Relaxed structures from a DFT study of CH3CH2OH adsorbed on Rh(111) precovered with 9.9 CO per nm²

They can include metastable forms and reference structures, such as a clean host or a free molecule. Learned potentials proposed many of the starting structures, and made any amorphous part.

A slab (C12H6O11Rh64), relaxed in rev-vdW-DF2 with the first 32 atoms held:
93
Lattice="10.7803 0 0 -5.3901 9.336 0 0 0 25" pbc="T T F"
Rh 0 1.556 6
Rh 2.695 1.556 6
Rh 5.39 1.556 6
Rh 8.085 1.556 6
Rh -1.347 3.89 6
Rh 1.347 3.89 6
Rh 4.043 3.89 6
Rh 6.738 3.89 6
Rh -2.695 6.224 6
Rh 0 6.224 6
Rh 2.695 6.224 6
Rh 5.39 6.224 6
Rh -4.043 8.558 6
Rh -1.348 8.558 6
Rh 1.348 8.558 6
Rh 4.043 8.558 6
Rh 1.347 0.778 8.2
Rh 4.043 0.778 8.2
Rh 6.738 0.778 8.2
Rh 9.433 0.778 8.2
Rh 0 3.112 8.2
Rh 2.695 3.112 8.2
Rh 5.39 3.112 8.2
Rh 8.085 3.112 8.2
Rh -1.347 5.446 8.2
Rh 1.347 5.446 8.2
Rh 4.043 5.446 8.2
Rh 6.738 5.446 8.2
Rh -2.695 7.78 8.2
Rh 0 7.78 8.2
Rh 2.695 7.78 8.2
Rh 5.39 7.78 8.2
Rh -0.005 0.01 10.369
Rh 2.685 0.008 10.355
Rh 5.388 0.009 10.37
Rh 8.077 0.007 10.357
Rh -1.343 2.332 10.376
Rh 1.338 2.337 10.378
Rh 4.048 2.329 10.368
Rh 6.729 2.332 10.372
Rh -2.696 4.678 10.387
Rh -0.005 4.671 10.356
Rh 2.687 4.676 10.375
Rh 5.377 4.672 10.355
Rh -4.026 6.992 10.389
Rh -1.356 6.998 10.386
Rh 1.353 7 10.374
Rh 4.033 7.002 10.37
Rh 2.694 1.571 12.627
Rh 8.086 1.57 12.641
Rh -1.361 3.891 12.623
Rh 1.341 3.893 12.649
Rh 4.021 3.877 12.605
Rh 6.741 3.892 12.637
Rh -2.731 6.244 12.627
Rh -0.004 6.236 12.618
Rh 5.392 6.233 12.591
Rh -4.052 8.547 12.583
Rh -1.343 8.553 12.634
Rh 1.343 8.554 12.629
Rh 4.054 8.552 12.579
Rh -0.001 1.521 12.667
Rh 5.384 1.559 12.658
Rh 2.725 6.239 12.665
C 8.075 0.011 14.021
C -0.002 4.67 14.027
C 5.379 4.656 14.001
C -2.695 9.307 14.012
C 2.62 3.115 14.092
C 8.067 3.167 14.085
C -0.006 7.788 14.076
C -0.02 1.458 14.517
C 5.374 1.558 14.512
C 2.77 6.281 14.516
O -2.509 6.263 14.852
H -1.757 5.697 15.132
O -0.072 4.713 15.217
O 5.287 4.673 15.182
O -2.776 9.319 15.193
O 2.773 9.294 15.199
O 2.656 3.113 15.268
O 8.075 3.172 15.266
O 0.022 7.788 15.255
O -0.025 1.437 15.664
O 5.371 1.553 15.658
O 2.783 6.294 15.663
H -4.079 7.237 15.755
C -3.339 6.48 16.045
H 6.923 5.543 16.276
H -1.963 7.868 17.006
C -2.475 6.92 17.206
H -1.725 6.152 17.45
H -3.12 7.044 18.089

A slab (C12H6O11Rh64), relaxed in rev-vdW-DF2 with the first 32 atoms held:
93
Lattice="10.7803 0 0 -5.3901 9.336 0 0 0 25" pbc="T T F"
Rh 0 1.556 6
Rh 2.695 1.556 6
Rh 5.39 1.556 6
Rh 8.085 1.556 6
Rh -1.347 3.89 6
Rh 1.347 3.89 6
Rh 4.043 3.89 6
Rh 6.738 3.89 6
Rh -2.695 6.224 6
Rh 0 6.224 6
Rh 2.695 6.224 6
Rh 5.39 6.224 6
Rh -4.043 8.558 6
Rh -1.348 8.558 6
Rh 1.348 8.558 6
Rh 4.043 8.558 6
Rh 1.347 0.778 8.2
Rh 4.043 0.778 8.2
Rh 6.738 0.778 8.2
Rh 9.433 0.778 8.2
Rh 0 3.112 8.2
Rh 2.695 3.112 8.2
Rh 5.39 3.112 8.2
Rh 8.085 3.112 8.2
Rh -1.347 5.446 8.2
Rh 1.347 5.446 8.2
Rh 4.043 5.446 8.2
Rh 6.738 5.446 8.2
Rh -2.695 7.78 8.2
Rh 0 7.78 8.2
Rh 2.695 7.78 8.2
Rh 5.39 7.78 8.2
Rh 1.357 6.999 10.35
Rh 2.68 0.004 10.365
Rh 5.389 0.01 10.371
Rh 8.079 0.01 10.366
Rh 10.774 0.001 10.377
Rh -1.341 2.329 10.372
Rh 1.339 2.332 10.377
Rh 4.047 2.33 10.37
Rh 6.731 2.333 10.38
Rh -2.7 4.683 10.389
Rh -0.012 4.668 10.36
Rh 2.69 4.673 10.353
Rh 5.38 4.672 10.368
Rh -4.035 6.992 10.399
Rh -1.363 7 10.388
Rh 4.04 7.004 10.36
Rh 2.689 6.227 12.491
Rh 0.003 1.538 12.648
Rh 2.701 1.573 12.634
Rh 8.086 1.57 12.628
Rh -1.36 3.891 12.622
Rh 4.017 3.892 12.622
Rh 6.739 3.898 12.638
Rh -2.713 6.238 12.64
Rh 0.017 6.235 12.623
Rh 1.347 8.545 12.631
Rh -4.021 8.56 12.588
Rh -1.335 8.552 12.636
Rh 5.385 1.56 12.662
Rh 1.358 3.905 12.662
Rh 5.375 6.232 12.71
Rh 4.037 8.547 12.694
C 0.056 4.688 14.034
C -2.698 9.289 14.026
C 8.009 0.032 14.073
C 2.635 3.195 14.11
C 8.078 3.195 14.089
C 5.366 4.619 14.066
C 0.063 7.748 14.087
C 4.695 7.399 14.209
C -0.028 1.465 14.501
C 5.34 1.543 14.516
O -2.446 6.249 14.864
H -1.685 5.678 15.106
O 7.983 0.077 15.25
O 5.311 4.533 15.242
O -0.036 4.712 15.222
O -2.752 9.306 15.208
O 2.661 3.155 15.285
O 8.088 3.182 15.268
O 0.074 7.757 15.263
O 4.622 7.391 15.378
O -0.042 1.427 15.647
O 5.314 1.526 15.662
H -3.9 7.266 15.908
C -3.223 6.432 16.1
H 6.973 5.521 16.277
H -1.737 7.657 17.108
C -2.292 6.723 17.256
H -1.578 5.901 17.414
H -2.901 6.814 18.169

A slab (C12H6O11Rh64), relaxed in rev-vdW-DF2 with the first 32 atoms held:
93
Lattice="10.7803 0 0 -5.3901 9.336 0 0 0 25" pbc="T T F"
Rh 0 1.556 6
Rh 2.695 1.556 6
Rh 5.39 1.556 6
Rh 8.085 1.556 6
Rh -1.347 3.89 6
Rh 1.347 3.89 6
Rh 4.043 3.89 6
Rh 6.738 3.89 6
Rh -2.695 6.224 6
Rh 0 6.224 6
Rh 2.695 6.224 6
Rh 5.39 6.224 6
Rh -4.043 8.558 6
Rh -1.348 8.558 6
Rh 1.348 8.558 6
Rh 4.043 8.558 6
Rh 1.347 0.778 8.2
Rh 4.043 0.778 8.2
Rh 6.738 0.778 8.2
Rh 9.433 0.778 8.2
Rh 0 3.112 8.2
Rh 2.695 3.112 8.2
Rh 5.39 3.112 8.2
Rh 8.085 3.112 8.2
Rh -1.347 5.446 8.2
Rh 1.347 5.446 8.2
Rh 4.043 5.446 8.2
Rh 6.738 5.446 8.2
Rh -2.695 7.78 8.2
Rh 0 7.78 8.2
Rh 2.695 7.78 8.2
Rh 5.39 7.78 8.2
Rh 2.682 0.004 10.358
Rh 5.389 0.007 10.371
Rh 8.079 0.003 10.367
Rh 10.773 0 10.374
Rh -1.342 2.329 10.371
Rh 1.335 2.335 10.377
Rh 4.047 2.329 10.367
Rh 6.728 2.329 10.374
Rh -2.699 4.68 10.385
Rh -0.005 4.67 10.36
Rh 2.692 4.669 10.36
Rh 5.375 4.671 10.364
Rh -1.363 6.995 10.386
Rh 1.354 7.003 10.356
Rh 4.035 7.002 10.365
Rh 6.743 6.99 10.39
Rh 0.004 1.522 12.648
Rh 2.69 1.553 12.593
Rh 8.08 1.571 12.63
Rh -1.361 3.89 12.618
Rh 4.007 3.865 12.641
Rh 6.737 3.883 12.622
Rh -2.735 6.239 12.631
Rh 0.004 6.236 12.624
Rh 2.697 6.229 12.555
Rh -4.04 8.547 12.582
Rh -1.346 8.545 12.627
Rh 1.328 8.553 12.638
Rh 5.37 1.552 12.668
Rh 1.343 3.899 12.676
Rh 5.389 6.211 12.682
Rh 4.036 8.558 12.683
C 0.005 4.696 14.04
C 4.016 6.985 14.028
C -2.705 9.312 13.993
C 7.976 0.101 14.071
C 8.095 3.172 14.081
C 2.654 3.414 14.146
C 5.422 4.533 14.054
C 0.088 7.725 14.092
C -0.013 1.456 14.502
C 5.307 1.526 14.521
O -2.526 6.279 14.845
H -1.782 5.713 15.145
O 2.63 0.035 15.175
O 7.992 0.112 15.249
O 5.378 4.48 15.231
O -0.092 4.728 15.226
O 3.897 6.914 15.203
O 8.093 3.179 15.26
O 2.667 3.303 15.313
O 0.07 7.741 15.269
O -0.021 1.433 15.649
O 5.274 1.505 15.666
H -4.072 7.322 15.716
C -3.37 6.537 16.023
H 6.848 5.624 16.248
H -1.955 7.873 16.998
C -2.507 6.947 17.195
H -1.792 6.151 17.454
H -3.161 7.102 18.067

A slab (C12H6O11Rh64), relaxed in rev-vdW-DF2 with the first 32 atoms held:
93
Lattice="10.7803 0 0 -5.3901 9.336 0 0 0 25" pbc="T T F"
Rh 0 1.556 6
Rh 2.695 1.556 6
Rh 5.39 1.556 6
Rh 8.085 1.556 6
Rh -1.347 3.89 6
Rh 1.347 3.89 6
Rh 4.043 3.89 6
Rh 6.738 3.89 6
Rh -2.695 6.224 6
Rh 0 6.224 6
Rh 2.695 6.224 6
Rh 5.39 6.224 6
Rh -4.043 8.558 6
Rh -1.348 8.558 6
Rh 1.348 8.558 6
Rh 4.043 8.558 6
Rh 1.347 0.778 8.2
Rh 4.043 0.778 8.2
Rh 6.738 0.778 8.2
Rh 9.433 0.778 8.2
Rh 0 3.112 8.2
Rh 2.695 3.112 8.2
Rh 5.39 3.112 8.2
Rh 8.085 3.112 8.2
Rh -1.347 5.446 8.2
Rh 1.347 5.446 8.2
Rh 4.043 5.446 8.2
Rh 6.738 5.446 8.2
Rh -2.695 7.78 8.2
Rh 0 7.78 8.2
Rh 2.695 7.78 8.2
Rh 5.39 7.78 8.2
Rh 2.685 4.676 10.348
Rh 2.695 0.009 10.379
Rh 5.388 0.001 10.355
Rh 8.078 0.001 10.375
Rh 10.768 0.007 10.351
Rh 1.354 2.33 10.37
Rh 4.035 2.33 10.379
Rh 6.733 2.333 10.373
Rh 9.426 2.338 10.386
Rh -2.694 4.668 10.375
Rh -0.005 4.674 10.384
Rh 5.388 4.668 10.372
Rh -1.35 7.007 10.372
Rh 1.344 7.008 10.374
Rh 4.052 6.996 10.38
Rh 6.736 7.003 10.371
Rh -0.012 1.564 12.575
Rh 5.384 1.56 12.635
Rh -1.351 3.892 12.604
Rh 1.334 3.893 12.568
Rh 4.042 3.892 12.637
Rh 6.724 3.886 12.59
Rh -2.699 6.236 12.59
Rh 2.694 6.235 12.635
Rh -4.045 8.556 12.633
Rh -1.356 8.561 12.633
Rh 1.342 8.561 12.638
Rh 4.03 8.551 12.636
Rh 2.655 1.577 12.669
Rh 8.095 1.59 12.654
Rh -0.026 6.199 12.654
Rh 5.417 6.207 12.676
C 10.771 0.011 14.019
C 5.364 3.103 14.05
C 2.661 4.657 14.012
C -2.704 7.802 14.047
C 5.349 0.026 14.065
C 2.751 7.745 14.09
C 8.048 1.469 14.495
C 2.595 1.607 14.516
C 5.483 6.165 14.521
C 0.05 6.317 14.487
O -1.238 3.751 14.855
O 5.348 0.023 15.245
O -0.009 0.116 15.199
O 5.426 3.139 15.232
H -0.316 3.843 15.167
O 2.553 4.603 15.193
O -2.703 7.732 15.229
O 2.744 7.746 15.268
O 7.993 1.347 15.636
O 0.123 6.397 15.633
O 2.574 1.618 15.665
H 7.66 3.909 15.654
H -2.192 5.43 15.695
O 5.51 6.146 15.67
C -2.137 4.346 15.858
C -1.648 4.013 17.248
H -1.606 2.928 17.408
H -0.655 4.449 17.435
H -2.342 4.447 17.983

A slab (C12H6O11Rh64), relaxed in rev-vdW-DF2 with the first 32 atoms held:
93
Lattice="10.7803 0 0 -5.3901 9.336 0 0 0 25" pbc="T T F"
Rh 0 1.556 6
Rh 2.695 1.556 6
Rh 5.39 1.556 6
Rh 8.085 1.556 6
Rh -1.347 3.89 6
Rh 1.347 3.89 6
Rh 4.043 3.89 6
Rh 6.738 3.89 6
Rh -2.695 6.224 6
Rh 0 6.224 6
Rh 2.695 6.224 6
Rh 5.39 6.224 6
Rh -4.043 8.558 6
Rh -1.348 8.558 6
Rh 1.348 8.558 6
Rh 4.043 8.558 6
Rh 1.347 0.778 8.2
Rh 4.043 0.778 8.2
Rh 6.738 0.778 8.2
Rh 9.433 0.778 8.2
Rh 0 3.112 8.2
Rh 2.695 3.112 8.2
Rh 5.39 3.112 8.2
Rh 8.085 3.112 8.2
Rh -1.347 5.446 8.2
Rh 1.347 5.446 8.2
Rh 4.043 5.446 8.2
Rh 6.738 5.446 8.2
Rh -2.695 7.78 8.2
Rh 0 7.78 8.2
Rh 2.695 7.78 8.2
Rh 5.39 7.78 8.2
Rh 2.685 0.001 10.345
Rh 5.388 0.006 10.381
Rh 8.077 0.011 10.364
Rh 10.774 0.005 10.379
Rh 1.335 2.332 10.368
Rh 4.051 2.329 10.368
Rh 6.734 2.33 10.378
Rh 9.432 2.329 10.375
Rh -2.699 4.678 10.373
Rh 0 4.666 10.382
Rh 2.691 4.673 10.363
Rh 5.371 4.666 10.377
Rh -4.036 7.001 10.37
Rh -1.357 7.003 10.374
Rh 1.352 7.005 10.362
Rh 4.036 7.01 10.36
Rh 2.689 1.557 12.529
Rh 2.692 6.208 12.5
Rh 8.082 1.563 12.639
Rh -1.362 3.885 12.627
Rh 1.367 3.905 12.645
Rh 4.017 3.914 12.644
Rh 6.746 3.89 12.626
Rh 5.375 6.25 12.642
Rh 1.351 8.543 12.649
Rh -4.054 8.556 12.642
Rh -1.345 8.562 12.64
Rh 0.017 1.573 12.655
Rh 5.364 1.578 12.664
Rh -2.699 6.234 12.658
Rh 0.017 6.243 12.654
Rh 4.03 8.55 12.662
C 2.687 0.063 13.998
C -0.112 4.742 14.039
C 5.485 4.74 14.029
C 8.067 3.115 14.087
C 0.014 7.797 14.097
C 5.327 7.793 14.107
C 2.681 9.268 14.086
C 0.025 1.621 14.501
C 5.325 1.632 14.508
C -2.708 6.3 14.512
O 2.646 3.568 14.908
H 3.187 6.032 14.974
H 2.637 2.613 15.124
O 2.684 0.226 15.177
O -0.091 4.671 15.219
O 5.469 4.697 15.211
O 8.067 3.115 15.264
O -0.016 7.82 15.275
O 5.363 7.801 15.284
O 2.675 9.305 15.264
O 0.035 1.647 15.65
O 5.304 1.666 15.657
O -2.71 6.34 15.658
C 2.686 5.788 15.931
H 1.662 6.169 15.899
C 2.741 4.298 16.183
H 3.691 4 16.65
H 3.24 6.332 16.709
H 1.902 3.965 16.814
